Relaxed crystal structures

TiB (I41/amd), relaxed in r2SCAN:
{"group": "I4_1/amd", "origin": 2, "cell": {"a": 3.148, "c": 17.049}, "sites": [["Ti", "8e", 0, 0.25, 0.1775], ["B", "8e", 0, 0.25, 0.0291]]}

TiB (R-3m), relaxed in r2SCAN:
{"group": "R-3m", "cell": {"a": 3.009, "c": 16.935}, "sites": [["Ti", "6c", 0, 0, 0.0937], ["B", "6c", 0, 0, 0.3336]]}
